Relaxed structures: Im-3m Na(100) on Pm-3m Fe4N(100)

4 cells of Na(100) on 5 of Fe4N(100), with [010] along [012]; the film is strained by +1.3% and +1.3% in the plane and −1.1% along its normal. The learned potential PET-MAD placed the film on the substrate, for up to three pairs of terminations. DFT then relaxed up to 6 Å on each side of the interface, with the rest of the substrate held and the rest of the film rigid, and the same atoms of each slab alone.

The interface (Fe80N20Na24), relaxed in r2SCAN+rVV10:
124
Lattice="3.7894 7.5788 0 -7.5788 3.7894 0 0 0 38.4" pbc="T T F"
Fe -3.789 1.895 6.708
N -1.895 1.895 6.708
Fe 0 1.895 6.708
Fe -5.684 3.789 6.708
Fe -1.895 3.789 6.708
Fe 1.895 3.789 6.708
N -5.684 5.684 6.708
Fe -3.789 5.684 6.708
N -1.895 5.684 6.708
Fe 0 5.684 6.708
N 1.895 5.684 6.708
Fe -1.895 7.579 6.708
Fe 1.895 7.579 6.708
Fe -3.789 9.473 6.708
N -1.895 9.473 6.708
Fe 0 0 8.603
Fe -1.895 1.895 8.603
Fe -3.789 3.789 8.603
Fe 0 3.789 8.603
Fe -5.684 5.684 8.603
Fe -1.895 5.684 8.603
Fe 1.895 5.684 8.603
Fe -3.789 7.579 8.603
Fe 0 7.579 8.603
Fe -1.895 9.473 8.603
Fe -3.789 1.895 10.498
N -1.895 1.895 10.498
Fe 0 1.895 10.498
Fe -5.684 3.789 10.498
Fe -1.895 3.789 10.498
Fe 1.895 3.789 10.498
N -5.684 5.684 10.498
Fe -3.789 5.684 10.498
N -1.895 5.684 10.498
Fe 0 5.684 10.498
N 1.895 5.684 10.498
Fe -1.895 7.579 10.498
Fe 1.895 7.579 10.498
Fe -3.789 9.473 10.498
N -1.895 9.473 10.498
Fe 0 0 12.393
Fe -1.895 1.895 12.393
Fe -3.789 3.789 12.393
Fe 0 3.789 12.393
Fe -5.684 5.684 12.393
Fe -1.895 5.684 12.393
Fe 1.895 5.684 12.393
Fe -3.789 7.579 12.393
Fe 0 7.579 12.393
Fe -1.895 9.473 12.393
Fe -3.789 1.895 14.287
N -1.895 1.895 14.287
Fe 0 1.895 14.287
Fe -5.684 3.789 14.287
Fe -1.895 3.789 14.287
Fe 1.895 3.789 14.287
N -5.684 5.684 14.287
Fe -3.789 5.684 14.287
N -1.895 5.684 14.287
Fe 0 5.684 14.287
N 1.895 5.684 14.287
Fe -1.895 7.579 14.287
Fe 1.895 7.579 14.287
Fe -3.789 9.473 14.287
N -1.895 9.473 14.287
Fe -1.891 1.892 16.169
Fe -3.777 3.788 16.174
Fe 0.007 3.785 16.171
Fe -5.678 5.681 16.165
Fe -1.894 5.689 16.166
Fe 1.892 5.679 16.164
Fe -3.792 7.574 16.163
Fe -0.013 7.583 16.172
Fe 3.785 7.574 16.164
Fe -1.905 9.471 16.166
Fe -3.786 1.915 18.017
Fe 0.002 1.859 18.018
Fe -5.675 3.785 18.016
Fe -1.853 3.787 18.022
Fe -3.79 5.676 18.029
Fe 0.006 5.687 18.032
Fe -5.678 7.578 18.026
Fe -1.905 7.571 18.03
Fe 1.865 7.576 18.015
Fe -3.78 9.48 18.014
N -1.891 1.891 18.074
N -5.681 5.681 18.063
N -1.891 5.679 18.063
N 1.9 5.682 18.061
N -1.891 9.469 18.064
Fe -3.779 3.811 19.728
Fe 0.038 3.795 19.747
Fe -0.034 7.56 19.739
Fe -3.775 11.356 19.738
Fe -3.784 7.567 19.783
Fe -1.89 1.893 20.038
Fe -5.72 5.687 20.014
Fe -1.916 5.655 20.012
Fe 1.969 5.703 20.006
Fe -1.864 9.44 20.017
Na -0.025 1.517 22.444
Na -3.81 2.174 22.4
Na 1.922 3.984 22.433
Na -1.296 4.202 22.498
Na -4.303 5.086 22.545
Na 1.181 7.042 22.516
Na -2.001 7.306 22.48
Na -3.379 9.961 22.515
Na -1.952 1.741 25.565
Na -5.722 3.619 25.584
Na -0.043 5.521 25.596
Na -3.857 7.425 25.609
Na 0.895 2.68 27.802
Na -2.894 4.574 27.802
Na 2.79 6.469 27.802
Na -0.999 8.364 27.802
Na -1.943 1.736 29.828
Na -5.732 3.631 29.828
Na -0.048 5.526 29.828
Na -3.838 7.421 29.828
Na 0.906 2.685 31.946
Na -2.883 4.58 31.946
Na 2.801 6.475 31.946
Na -0.989 8.369 31.946

The strained slab of Im-3m Na(100) alone (Na24), relaxed in r2SCAN+rVV10:
24
Lattice="3.7894 7.5788 0 -7.5788 3.7894 0 0 0 24" pbc="T T F"
Na -1.955 1.686 6.576
Na -5.744 3.581 6.576
Na -0.06 5.476 6.576
Na -3.849 7.37 6.576
Na 0.885 2.633 8.687
Na -2.904 4.528 8.687
Na 2.78 6.423 8.687
Na -1.009 8.317 8.687
Na -1.959 1.685 10.837
Na -5.748 3.579 10.837
Na -0.064 5.474 10.837
Na -3.853 7.369 10.837
Na 0.882 2.631 13.025
Na -2.907 4.526 13.025
Na 2.777 6.42 13.025
Na -1.012 8.315 13.025
Na -1.956 1.688 15.051
Na -5.745 3.583 15.051
Na -0.061 5.477 15.051
Na -3.851 7.372 15.051
Na 0.893 2.637 17.169
Na -2.896 4.531 17.169
Na 2.788 6.426 17.169
Na -1.002 8.321 17.169
